Relaxed crystal structures

FeTlAs (P-1), relaxed in r2SCAN:
{"group": "P-1", "cell": {"a": 3.976, "b": 7.799, "c": 9.601, "alpha": 113.51, "beta": 91.38, "gamma": 90.78}, "sites": [["Fe", "2i", 0.2227, 0.3847, 0.0084], ["Fe", "2i", 0.237, 0.8584, 0.996], ["Tl", "2i", 0.2381, 0.8023, 0.3445], ["Tl", "2i", 0.2482, 0.2905, 0.3402], ["As", "2i", 0.2531, 0.0497, 0.8453], ["As", "2i", 0.2787, 0.5302, 0.8234]]}

FePbAs (Pmma), relaxed in r2SCAN:
{"group": "Pmma", "cell": {"a": 5.568, "b": 5.716, "c": 8.229}, "sites": [["Fe", "4g", 0, 0.2207, 0], ["Pb", "2e", 0.25, 0, 0.3231], ["Pb", "2f", 0.25, 0.5, 0.6765], ["As", "2e", 0.25, 0, 0.7946], ["As", "2f", 0.25, 0.5, 0.1689]]}

FeTlAs (P4/mmm), relaxed in r2SCAN:
{"group": "P4/mmm", "cell": {"a": 3.983, "c": 16.854}, "sites": [["Tl", "1a", 0, 0, 0], ["Tl", "2h", 0.5, 0.5, 0.3737], ["Tl", "1b", 0, 0, 0.5], ["Fe", "4i", 0, 0.5, 0.2034], ["As", "2h", 0.5, 0.5, 0.1211], ["As", "2g", 0, 0, 0.2891]]}

FeTlAs (P4/mmm), relaxed in PBE:
{"group": "P4/mmm", "cell": {"a": 3.989, "c": 16.533}, "sites": [["Tl", "1a", 0, 0, 0], ["Tl", "2h", 0.5, 0.5, 0.3707], ["Tl", "1b", 0, 0, 0.5], ["Fe", "4i", 0, 0.5, 0.2022], ["As", "2h", 0.5, 0.5, 0.1254], ["As", "2g", 0, 0, 0.2776]]}
